Relaxed structures from a DFT study of these cases:
- a C vacancy near the interface of SiO2 on the polar faces of 4H-SiC
- a C vacancy with 4 N in place of 4 Si beside it near the interface of SiO2 on the polar faces of 4H-SiC

They can include metastable forms and reference structures, such as a clean host or a free molecule. Learned potentials proposed many of the starting structures, and made any amorphous part.

A periodic cell (C90H8N4O63Si116, charge -2), relaxed in r2SCAN:
281
Lattice="11.0972 0 0 -0.4268 11.089 0 -0.8096 0.6209 25.9901" pbc="T T T"
C 4.04 4.664 0.508
C 4.918 1.661 0.645
C 3.148 7.66 0.63
C 7.938 1.073 0.747
C 0.949 5.331 0.737
C 6.136 6.896 0.704
C 8.256 9.06 0.702
C 10.828 0.146 0.769
C 1.863 2.415 0.762
C 9.989 3.082 0.79
C 7.01 3.924 0.781
C 9.162 6.1 0.82
C 0.162 8.324 0.808
C 5.283 9.849 0.786
C 2.296 10.598 0.761
Si 3.606 2.927 1.24
Si 2.732 5.886 1.181
Si 5.715 5.163 1.307
Si 4.856 8.12 1.344
Si 7.014 10.352 1.282
Si 1.436 0.697 1.393
Si 6.575 2.21 1.362
Si 0.582 3.608 1.399
Si 8.713 4.349 1.403
Si -0.247 6.619 1.445
Si 7.832 7.356 1.363
Si 1.875 8.855 1.353
Si 9.961 9.535 1.391
Si 4.014 11.077 1.373
Si 9.61 1.398 1.512
C 2.728 5.884 3.125
C 6.57 2.188 3.241
C 3.597 2.936 3.159
C 5.704 5.15 3.199
C 7.853 7.357 3.241
C 4.859 8.113 3.222
C 1.886 8.847 3.234
C 7.019 10.343 3.191
C 4.014 11.076 3.246
C 1.444 0.706 3.269
C 9.576 1.42 3.344
C 0.59 3.64 3.268
C 8.71 4.387 3.269
C -0.244 6.609 3.292
C 9.978 9.559 3.27
Si 2.314 4.165 3.833
Si 4.425 6.383 3.837
Si 6.161 0.46 3.863
Si 3.161 1.222 3.873
Si 8.271 2.663 3.919
Si 5.282 3.424 3.857
Si 10.419 4.881 3.904
Si 7.417 5.63 3.867
Si 1.474 7.116 3.864
Si 9.56 7.842 3.906
Si 6.571 8.61 3.859
Si 3.588 9.348 3.883
Si 0.599 10.064 3.9
Si 8.702 10.785 3.926
Si 0.182 1.928 3.95
C 6.177 0.434 5.728
C 5.281 3.43 5.749
C 2.324 4.161 5.717
C 7.421 5.632 5.748
C 4.43 6.394 5.734
C 3.157 1.221 5.766
C 0.167 1.927 5.828
C 8.254 2.653 5.793
C 10.411 4.89 5.77
C 1.47 7.131 5.75
C 9.562 7.849 5.783
C 6.573 8.606 5.761
C 3.597 9.359 5.768
C 0.604 10.071 5.789
C 8.701 10.786 5.809
Si 1.476 0.706 6.432
Si 9.533 1.426 6.443
Si 6.494 2.152 6.414
Si 3.609 2.917 6.436
Si 0.62 3.676 6.387
Si 8.697 4.382 6.385
Si 5.702 5.149 6.357
Si 2.729 5.883 6.381
Si -0.236 6.619 6.385
Si 7.843 7.359 6.385
Si 4.863 8.12 6.403
Si 1.906 8.858 6.419
Si 9.996 9.571 6.43
Si 6.994 10.317 6.447
Si 4.041 11.115 6.389
C 5.172 1.45 8.052
N 3.389 3.125 8.163
C 0.598 3.682 8.245
C 5.67 5.114 8.22
C 1.531 0.735 8.318
C 9.535 1.409 8.332
C 6.484 2.052 8.343
C 8.684 4.357 8.252
C 2.719 5.911 8.257
C -0.231 6.635 8.252
C 7.835 7.355 8.253
C 4.872 8.12 8.301
C 1.946 8.901 8.313
C 10.01 9.584 8.309
C 4.179 11.185 8.288
C 7 10.315 8.374
Si 6.927 3.875 8.843
Si 9.139 6.139 8.841
Si 1.918 2.499 8.904
Si 10.024 3.134 8.873
Si 3.958 4.63 8.871
Si 1.031 5.389 8.912
Si 6.126 6.839 8.912
Si 3.176 7.601 8.942
Si 0.211 8.363 8.921
Si 8.284 9.072 8.946
Si -0.203 0.229 8.952
Si 5.287 9.843 9.037
Si 2.457 10.647 8.978
Si 7.824 0.939 9.095
N 7.048 4.064 10.548
C 10.079 3.125 10.719
C 9.165 6.141 10.682
C 2.112 2.565 10.787
C 3.936 4.415 10.754
C 1.047 5.368 10.813
C 6.116 6.779 10.796
C 3.185 7.524 10.836
C 0.195 8.327 10.797
C 8.246 9.071 10.826
C -0.549 11.321 10.828
C 2.564 10.509 10.918
N 3.535 2.993 11.006
C 5.133 9.83 10.977
C 7.888 0.992 11.074
Si 8.711 4.367 11.074
Si 5.729 4.954 11.345
Si 1.678 0.769 11.438
Si -0.248 6.58 11.397
Si 7.85 7.284 11.403
Si 1.921 8.785 11.439
Si 10.02 9.579 11.411
Si 9.683 1.471 11.522
Si 0.668 3.64 11.468
Si 2.775 5.772 11.464
Si 4.874 8.014 11.503
Si 6.914 10.297 11.539
N 3.939 10.605 11.63
C 6.813 1.397 12.032
C 8.751 4.316 12.794
C 5.837 4.953 13.219
C 3.999 10.859 13.168
C 1.529 0.658 13.278
C 6.776 2.107 13.284
C -0.266 6.52 13.29
C 7.903 7.223 13.295
C 1.879 8.744 13.304
C 10.019 9.541 13.268
C 0.602 3.606 13.412
C 2.794 5.785 13.372
C 4.929 7.967 13.428
C 7.044 10.182 13.39
C 9.653 1.434 13.487
Si 6.123 0.341 13.759
Si 10.234 4.778 13.815
Si 7.643 5.383 13.78
Si 9.606 7.784 13.839
C 3.61 2.856 13.93
Si 8.439 2.881 13.894
Si 4.568 6.187 13.889
Si 1.445 7.013 13.906
Si 0.63 10.013 13.871
Si 3.231 1.103 13.957
Si 0.306 1.857 14.012
Si 5.344 3.283 13.963
Si 6.666 8.454 14.001
Si 3.561 9.142 14.018
Si 8.74 10.751 13.955
Si 2.306 4.101 14.109
C 8.787 4.419 15.121
O 5.952 0.414 15.425
H 1.278 7.114 15.354
O 4.832 6.043 15.518
O 9.558 7.914 15.474
O 0.579 10.128 15.528
O 3.069 0.612 15.558
O 5.835 3.572 15.566
O 7.009 8.49 15.643
O 3.345 8.844 15.649
O 8.735 10.49 15.592
O 0.58 1.627 15.676
O 1.829 4.532 15.683
Si 8.511 8.969 16.131
Si 1.598 0.411 16.192
H 8.784 4.463 16.206
Si 5.254 4.784 16.457
Si 6.178 0.701 16.986
H 10.464 1.704 17.084
Si 2.429 5.047 17.076
O 2.528 6.657 17.145
Si 3.109 8.163 17.103
O 7.455 1.678 17.215
O 3.899 4.373 17.264
O 4.889 1.438 17.671
O 6.248 5.256 17.651
O 8.817 8.924 17.701
O 6.033 10.366 17.745
O 4.563 8.117 17.799
O 1.26 11.422 17.812
O 10.022 1.501 17.923
O 2.103 9.01 18.065
Si 8.58 2.081 18.3
O 1.58 4.541 18.369
O 8.662 3.707 18.467
Si 5.609 9.042 18.577
O 8.948 6.416 18.655
Si 8.425 7.934 18.905
Si 1.509 10.249 18.916
O 6.818 8.055 19.006
Si 4.58 2.164 19.085
Si 5.868 4.997 19.227
O 3.021 2.534 19.308
O 5.499 3.436 19.389
Si 8.678 5.011 19.429
O 0.094 9.969 19.647
O 8.143 1.393 19.712
Si 1.921 3.646 19.673
H 4.803 5.867 19.722
O 4.937 9.531 19.957
O 7.218 5.197 20.111
O 2.546 10.592 20.143
O 5.014 1.106 20.222
O 0.556 2.939 20.199
O 9.098 8.493 20.258
O 9.789 4.791 20.58
Si 4.099 10.72 20.626
Si -0.997 9.64 20.787
O 2.443 4.588 20.923
Si 8.649 1.114 21.214
Si -0.523 3.546 21.256
O 9.217 10.918 21.252
O 9.522 2.407 21.682
O 1.042 6.663 21.762
O -0.225 9.013 22.071
O 7.337 0.912 22.169
Si 1.627 5.204 22.186
O 4.521 10.652 22.195
O 0.367 4.187 22.478
Si 0.196 7.625 22.757
Si 5.607 11.525 23.039
O 9.956 6.802 23.205
O 2.487 5.469 23.534
O 5.19 1.574 23.792
O 1.148 7.916 24.04
O 8.8 4.49 24.108
O 4.148 3.727 24.241
O 9.729 2.067 24.321
O 5.04 6.035 24.305
O 3.921 8.236 24.275
O 6.656 8.278 24.285
O 2.343 10.147 24.332
O 8.693 10.41 24.337
O 6.148 10.684 24.297
O -0.022 11.294 24.335
O 2.612 1.62 24.368
Si 9.567 5.901 24.483
Si 3.661 5.191 24.623
Si 4.077 2.224 24.749
Si 5.296 7.551 24.831
Si 2.421 8.595 24.775
Si 7.299 9.703 24.843
Si 1.477 11.362 24.912
Si 9.608 11.666 24.898
Si 8.766 3.154 25.06
O 7.41 2.178 25.333
O -0.118 5.691 25.294
O 8.527 6.797 25.357
H 0.967 3.046 25.658
H 6.232 4.533 25.678
H -0.671 8.902 25.703
H 4.442 10.483 25.683

A periodic cell (C90H8N4O63Si116, charge -2), relaxed in r2SCAN:
281
Lattice="11.0972 0 0 -0.4268 11.089 0 -0.8096 0.6209 25.9901" pbc="T T T"
C 4.036 4.655 0.491
C 4.914 1.648 0.627
C 3.146 7.651 0.617
C 7.933 1.059 0.736
C 1.852 2.4 0.738
C 0.943 5.319 0.721
C 6.132 6.884 0.694
C 8.25 9.048 0.699
C 2.292 10.584 0.746
C 10.819 0.131 0.756
C 9.979 3.068 0.775
C 7.005 3.91 0.769
C 9.156 6.087 0.812
C 0.156 8.311 0.803
C 5.283 9.834 0.773
Si 3.596 2.914 1.212
Si 2.727 5.878 1.161
Si 6.57 2.195 1.346
Si 5.711 5.15 1.292
Si 4.853 8.108 1.335
Si 1.871 8.843 1.343
Si 7.009 10.339 1.281
Si 1.426 0.681 1.373
Si 0.57 3.594 1.377
Si 8.708 4.336 1.393
Si -0.252 6.605 1.438
Si 7.827 7.343 1.358
Si 9.955 9.521 1.386
Si 4.013 11.06 1.353
Si 9.603 1.384 1.501
C 3.584 2.921 3.125
C 2.722 5.877 3.101
C 1.43 0.686 3.245
C 6.566 2.173 3.226
C 0.574 3.624 3.245
C 5.7 5.137 3.183
C 7.848 7.343 3.237
C 4.856 8.098 3.214
C 1.883 8.833 3.226
C 7.01 10.331 3.196
C 4.014 11.056 3.225
C 9.569 1.405 3.335
C 8.704 4.373 3.259
C -0.25 6.594 3.286
C 9.97 9.543 3.265
Si 3.149 1.195 3.823
Si 5.273 3.409 3.823
Si 2.294 4.16 3.783
Si 4.421 6.369 3.824
Si 6.15 0.452 3.863
Si 0.176 1.912 3.939
Si 8.268 2.651 3.908
Si 10.41 4.865 3.9
Si 7.413 5.615 3.859
Si 1.469 7.102 3.854
Si 9.554 7.825 3.905
Si 6.566 8.595 3.861
Si 3.585 9.331 3.875
Si 0.593 10.045 3.89
Si 8.697 10.772 3.926
C 6.158 0.446 5.749
C 3.144 1.188 5.696
C 5.254 3.405 5.707
C 2.283 4.173 5.652
C 7.419 5.614 5.738
C 4.43 6.379 5.721
C 1.468 7.115 5.744
C 0.165 1.907 5.818
C 8.259 2.647 5.788
C 10.401 4.873 5.77
C 9.559 7.827 5.782
C 6.57 8.593 5.763
C 3.597 9.341 5.77
C 0.6 10.043 5.777
C 8.696 10.772 5.808
Si 3.522 2.911 6.278
Si 5.707 5.129 6.338
Si 1.47 0.674 6.419
Si 6.527 2.176 6.379
Si 0.604 3.657 6.388
Si 8.691 4.373 6.407
Si 2.728 5.874 6.361
Si -0.236 6.599 6.392
Si 7.841 7.341 6.393
Si 4.867 8.1 6.416
Si 1.902 8.835 6.424
Si 9.993 9.549 6.432
Si 4.019 11.09 6.364
Si 9.534 1.407 6.457
Si 6.993 10.304 6.46
N 3.369 2.966 7.969
C 0.61 3.651 8.243
C 5.673 5.078 8.198
C 2.749 5.849 8.248
C 1.537 0.669 8.291
C 9.524 1.388 8.339
C 6.426 2.06 8.289
C 8.669 4.334 8.277
C -0.211 6.602 8.261
C 7.841 7.324 8.264
C 4.885 8.101 8.318
C 1.962 8.854 8.318
C 10.015 9.549 8.306
C 4.168 11.202 8.26
C 7.015 10.28 8.37
Si 3.946 4.442 8.642
C 5.509 1.083 8.882
Si 1.922 2.426 8.904
Si 10.024 3.113 8.888
Si 6.902 3.848 8.931
Si 1.063 5.347 8.923
Si 9.153 6.115 8.857
Si 6.133 6.811 8.93
Si 0.222 8.336 8.928
Si 8.294 9.048 8.948
Si 3.199 7.555 8.954
Si 2.467 10.605 9.003
Si -0.637 11.286 8.955
Si 7.758 0.921 9.123
Si 5.297 9.861 9.058
N 4.137 3.931 10.198
N 7.077 4.125 10.626
C 1.844 2.377 10.694
C 10.059 3.144 10.734
C 9.203 6.16 10.7
C 1.103 5.352 10.829
C 6.181 6.846 10.835
C 0.212 8.323 10.807
C 8.255 9.085 10.831
C -0.6 11.265 10.828
C 3.204 7.552 10.861
C 2.551 10.505 10.926
C 5.126 9.851 10.992
C 7.884 1.029 11.081
Si 8.751 4.392 11.118
C 4.196 4.742 11.179
Si 1.617 0.746 11.403
Si 0.718 3.588 11.425
Si -0.205 6.577 11.411
Si 7.908 7.328 11.427
Si 10.015 9.569 11.418
Si 9.684 1.475 11.514
Si 4.896 8.047 11.534
Si 1.93 8.802 11.454
Si 6.924 10.321 11.538
Si 5.956 5.101 11.559
Si 2.754 5.873 11.59
N 3.941 10.639 11.628
C 6.822 1.443 12.056
C 8.798 4.37 12.842
C 4.01 10.898 13.161
C 1.538 0.685 13.258
C 6.816 2.159 13.307
C -0.22 6.545 13.311
C 7.96 7.271 13.324
C 1.901 8.779 13.321
C 10.048 9.566 13.28
C 0.654 3.618 13.39
C 5.972 5.053 13.402
C 7.066 10.224 13.392
C 9.679 1.461 13.484
C 2.817 5.87 13.475
C 4.962 8.012 13.466
Si 6.137 0.384 13.752
C 3.669 2.926 13.777
Si 10.311 4.793 13.827
Si 3.245 1.162 13.89
Si 8.495 2.917 13.915
Si 7.757 5.444 13.898
Si 9.654 7.822 13.861
Si 0.657 10.056 13.872
Si 0.331 1.883 14.002
Si 5.405 3.34 13.993
Si 4.612 6.253 13.985
Si 1.456 7.077 13.975
Si 6.708 8.498 14.015
Si 3.578 9.188 14.035
Si 8.768 10.783 13.958
Si 2.341 4.139 14.092
C 8.912 4.434 15.173
O 5.958 0.443 15.422
H 1.226 7.203 15.413
O 3.09 0.744 15.52
O 9.602 7.948 15.498
O 0.638 10.175 15.529
O 5.8 3.575 15.627
O 4.832 6.088 15.614
O 8.767 10.522 15.598
O 0.59 1.663 15.671
O 1.883 4.501 15.691
O 7.046 8.526 15.657
O 3.353 8.88 15.666
Si 8.548 9.004 16.143
Si 1.637 0.472 16.178
H 8.948 4.461 16.257
Si 5.259 4.806 16.519
Si 6.186 0.722 16.984
H 10.471 1.72 17.072
Si 2.436 5.054 17.091
O 2.52 6.667 17.148
Si 3.106 8.175 17.11
O 7.468 1.691 17.214
O 3.907 4.399 17.33
O 4.905 1.462 17.684
O 6.267 5.264 17.703
O 8.84 8.954 17.716
O 6.029 10.38 17.737
O 4.558 8.126 17.812
O 1.31 11.453 17.798
O 10.037 1.526 17.918
O 2.094 9.018 18.069
Si 8.592 2.094 18.3
O 1.566 4.541 18.369
O 8.666 3.719 18.482
Si 5.614 9.055 18.572
O 8.952 6.432 18.661
Si 8.435 7.953 18.907
Si 1.518 10.274 18.906
O 6.828 8.073 18.996
Si 4.591 2.179 19.102
O 3.03 2.544 19.316
Si 5.886 5.006 19.279
O 5.51 3.446 19.432
Si 8.692 5.026 19.439
O 0.097 10.008 19.637
O 8.155 1.395 19.707
Si 1.921 3.649 19.672
H 4.828 5.881 19.78
O 4.951 9.543 19.957
O 7.244 5.206 20.149
O 2.554 10.6 20.139
O 5.019 1.114 20.235
O 0.564 2.934 20.207
O 9.106 8.511 20.26
O 9.818 4.808 20.576
Si 4.104 10.725 20.626
Si -0.985 9.661 20.781
O 2.442 4.6 20.917
Si 8.654 1.124 21.212
Si -0.515 3.552 21.257
O 9.23 10.935 21.26
O 9.516 2.425 21.679
O 1.034 6.668 21.754
O -0.213 9.022 22.062
O 7.342 0.912 22.166
Si 1.626 5.213 22.18
O 4.524 10.646 22.195
O 0.374 4.19 22.482
Si 0.189 7.629 22.748
Si 5.612 11.523 23.033
O 9.946 6.807 23.196
O 2.491 5.485 23.523
O 5.193 1.575 23.781
O 1.137 7.912 24.037
O 8.796 4.48 24.095
O 4.128 3.719 24.222
O 9.723 2.053 24.308
O 5.046 6.022 24.296
O 3.916 8.218 24.264
O 6.651 8.272 24.276
O 2.344 10.136 24.317
O 8.691 10.391 24.329
O 6.149 10.681 24.293
O -0.027 11.281 24.324
O 2.609 1.605 24.351
Si 9.558 5.895 24.469
Si 3.66 5.186 24.608
Si 4.072 2.215 24.732
Si 5.294 7.54 24.821
Si 2.417 8.585 24.763
Si 7.294 9.694 24.838
Si 1.474 11.348 24.897
Si 9.602 11.651 24.885
Si 8.759 3.142 25.044
O 7.406 2.16 25.322
O -0.126 5.683 25.28
O 8.518 6.785 25.349
H 0.95 3.029 25.634
H 6.229 4.518 25.666
H -0.677 8.889 25.698
H 4.452 10.464 25.67

A periodic cell (C90H8N4O63Si116, charge -2), relaxed in r2SCAN:
281
Lattice="11.0972 0 0 -0.4268 11.089 0 -0.8096 0.6209 25.9901" pbc="T T T"
C 4.033 4.657 0.517
C 3.142 7.651 0.641
C 4.914 1.652 0.656
C 0.946 5.325 0.749
C 6.129 6.886 0.72
C 8.248 9.055 0.717
C 10.822 0.139 0.78
C 7.932 1.069 0.759
C 1.856 2.405 0.774
C 9.984 3.077 0.802
C 7.004 3.917 0.797
C 9.159 6.095 0.832
C 0.157 8.316 0.822
C 5.278 9.84 0.801
C 2.291 10.588 0.776
Si 3.599 2.919 1.247
Si 2.727 5.878 1.196
Si 5.707 5.153 1.322
Si 7.007 10.346 1.298
Si 1.431 0.687 1.406
Si 6.569 2.203 1.376
Si 0.576 3.602 1.41
Si 8.708 4.345 1.415
Si 7.826 7.347 1.377
Si 4.849 8.11 1.359
Si 1.869 8.845 1.369
Si 9.956 9.527 1.403
Si 4.009 11.069 1.387
Si 9.605 1.391 1.521
Si -0.25 6.611 1.461
C 2.724 5.873 3.143
C 3.587 2.928 3.167
C 5.695 5.137 3.219
C 4.851 8.099 3.239
C 7.009 10.337 3.211
C 1.439 0.694 3.282
C 6.562 2.182 3.258
C 0.584 3.631 3.281
C 8.703 4.382 3.282
C -0.245 6.599 3.31
C 7.846 7.344 3.256
C 1.882 8.832 3.252
C 9.972 9.547 3.28
C 4.008 11.068 3.262
C 9.571 1.411 3.352
Si 2.306 4.156 3.845
Si 6.15 0.457 3.885
Si 3.154 1.217 3.882
Si 8.268 2.656 3.924
Si 5.266 3.413 3.875
Si 10.413 4.87 3.92
Si 7.404 5.617 3.889
Si 4.42 6.37 3.864
Si 1.475 7.1 3.89
Si 9.555 7.829 3.919
Si 6.564 8.599 3.874
Si 3.582 9.337 3.897
Si 0.594 10.05 3.912
Si 8.697 10.776 3.937
Si 0.177 1.916 3.962
C 2.301 4.162 5.735
C 6.158 0.448 5.765
C 3.154 1.226 5.776
C 0.165 1.91 5.835
C 8.261 2.65 5.799
C 5.252 3.408 5.773
C 10.403 4.877 5.784
C 7.401 5.613 5.775
C 4.427 6.377 5.765
C 1.478 7.105 5.785
C 9.559 7.829 5.791
C 6.566 8.594 5.769
C 3.592 9.347 5.786
C 0.601 10.049 5.796
C 8.695 10.774 5.814
Si 1.47 0.683 6.446
Si 6.535 2.173 6.397
Si 3.548 2.943 6.448
Si 0.601 3.658 6.412
Si 8.692 4.378 6.409
Si 5.684 5.126 6.414
Si 2.741 5.861 6.44
Si -0.238 6.602 6.405
Si 7.839 7.345 6.399
Si 4.863 8.106 6.426
Si 1.9 8.837 6.441
Si 9.99 9.552 6.438
Si 4.02 11.092 6.387
Si 9.536 1.408 6.457
Si 6.991 10.302 6.462
N 3.424 3.022 8.198
C 1.531 0.681 8.313
C 9.523 1.388 8.331
C 6.436 2.054 8.301
C 0.602 3.654 8.257
C 8.679 4.339 8.269
C 5.657 5.072 8.291
C 2.757 5.84 8.338
C -0.223 6.608 8.267
C 7.839 7.334 8.26
C 4.874 8.108 8.312
C 1.951 8.862 8.327
C 10.007 9.552 8.308
C 4.165 11.204 8.273
C 7.008 10.277 8.362
C 5.503 1.089 8.893
Si 10.017 3.113 8.887
Si 6.939 3.849 8.912
Si 1.038 5.355 8.94
Si 9.142 6.124 8.857
Si 6.134 6.837 8.928
Si 0.209 8.339 8.933
Si 1.896 2.437 8.956
Si 3.971 4.485 9.013
Si 3.189 7.567 8.964
Si 8.286 9.052 8.952
Si 2.458 10.608 9.008
Si -0.647 11.286 8.952
Si 7.777 0.907 9.098
Si 5.289 9.859 9.055
N 7.047 4.123 10.596
C 1.77 2.392 10.724
C 10.01 3.153 10.724
C 9.169 6.164 10.695
C 1.052 5.351 10.831
C 6.161 6.874 10.798
C 0.186 8.321 10.807
C 8.231 9.092 10.832
C -0.632 11.26 10.818
C 3.19 7.514 10.852
C 2.524 10.493 10.918
C 7.895 1.02 11.02
C 4.097 4.47 11.014
C 5.094 9.844 10.978
Si 8.702 4.4 11.101
Si 1.563 0.738 11.379
Si 0.64 3.602 11.422
Si 5.82 5.112 11.39
Si -0.242 6.576 11.406
Si 7.872 7.335 11.414
Si 1.912 8.777 11.439
Si 9.986 9.567 11.415
Si 9.665 1.481 11.496
Si 2.782 5.772 11.49
Si 4.872 8.044 11.515
Si 6.873 10.34 11.532
N 3.912 10.621 11.611
N 4.319 3.234 11.945
C 6.827 1.376 11.961
C 8.738 4.366 12.818
C 3.979 10.906 13.129
C 1.473 0.674 13.224
C 6.771 2.101 13.217
C 5.904 5.116 13.241
C -0.268 6.542 13.303
C 7.924 7.279 13.309
C 1.875 8.771 13.302
C 10.02 9.567 13.28
C 3.561 2.973 13.367
C 0.568 3.633 13.388
C 2.791 5.851 13.378
C 4.927 8.021 13.446
C 7.032 10.227 13.385
C 9.629 1.464 13.463
Si 5.35 3.367 13.585
Si 3.183 1.17 13.746
Si 6.109 0.391 13.761
Si 10.219 4.799 13.822
Si 7.666 5.452 13.82
Si 8.406 2.906 13.876
Si 4.581 6.247 13.914
Si 1.432 7.058 13.912
Si 9.617 7.823 13.851
Si 0.635 10.051 13.853
Si 8.734 10.786 13.942
Si 0.271 1.886 13.982
Si 2.255 4.179 14.003
Si 6.674 8.502 14.003
Si 3.552 9.189 14.014
C 8.779 4.434 15.142
O 5.634 3.489 15.345
O 5.924 0.421 15.422
O 3.064 1.002 15.416
H 1.268 7.132 15.363
O 4.808 6.035 15.535
O 9.579 7.954 15.488
O 0.725 10.216 15.503
O 1.968 4.432 15.636
O 7.022 8.536 15.645
O 8.749 10.532 15.583
O 0.532 1.668 15.652
O 3.34 8.906 15.652
Si 1.664 0.547 16.127
Si 8.525 9.014 16.128
H 8.785 4.463 16.227
Si 5.253 4.684 16.34
Si 6.166 0.721 16.976
H 10.422 1.638 17.038
Si 2.491 5.026 17.043
O 2.557 6.642 17.092
Si 3.104 8.169 17.084
O 7.426 1.722 17.214
O 3.945 4.343 17.269
O 6.325 5.082 17.505
O 4.866 1.432 17.67
O 8.837 8.97 17.696
O 6.042 10.387 17.734
O 1.383 11.465 17.742
O 4.551 8.147 17.794
O 9.998 1.449 17.89
O 2.066 8.989 18.038
Si 8.583 2.082 18.286
O 1.606 4.535 18.319
O 8.733 3.703 18.454
O 8.985 6.437 18.624
Si 5.625 9.054 18.557
Si 8.449 7.953 18.878
Si 1.533 10.277 18.86
O 6.838 8.056 18.957
Si 4.574 2.164 19.085
Si 5.892 4.963 19.088
O 3.017 2.537 19.322
O 5.502 3.428 19.388
Si 8.697 5.027 19.389
H 4.835 5.888 19.491
Si 1.919 3.663 19.649
O 0.109 10.048 19.605
O 8.142 1.408 19.704
O 7.213 5.212 20.005
O 4.985 9.536 19.957
O 2.579 10.58 20.091
O 5.022 1.11 20.222
O 0.538 2.978 20.163
O 9.126 8.517 20.227
O 9.768 4.821 20.585
Si 4.121 10.717 20.61
Si -0.971 9.672 20.75
O 2.434 4.613 20.898
Si 8.652 1.126 21.205
Si -0.533 3.569 21.239
O 9.229 10.935 21.238
O 9.522 2.422 21.673
O 1.042 6.674 21.76
O -0.201 9.026 22.032
O 7.343 0.912 22.168
Si 1.627 5.214 22.174
O 4.524 10.651 22.186
O 0.367 4.196 22.462
Si 0.196 7.643 22.746
Si 5.609 11.522 23.035
O 9.958 6.821 23.214
O 2.491 5.465 23.525
O 5.187 1.566 23.796
O 1.143 7.931 24.036
O 8.809 4.494 24.12
O 9.722 2.061 24.329
O 4.141 3.72 24.253
O 5.037 6.027 24.318
O 3.916 8.227 24.288
O 6.65 8.271 24.303
O 6.148 10.679 24.294
O -0.025 11.287 24.349
O 2.608 1.615 24.383
O 2.349 10.146 24.35
O 8.69 10.401 24.352
Si 9.573 5.91 24.49
Si 3.655 5.185 24.626
Si 4.076 2.215 24.757
Si 5.29 7.542 24.846
Si 2.417 8.591 24.785
Si 7.292 9.699 24.855
Si 1.474 11.356 24.927
Si 9.604 11.66 24.908
Si 8.764 3.154 25.068
O 7.404 2.179 25.345
O -0.113 5.695 25.304
O 8.533 6.799 25.37
H 0.957 3.035 25.669
H 6.222 4.525 25.693
H -0.673 8.891 25.717
H 4.438 10.473 25.698
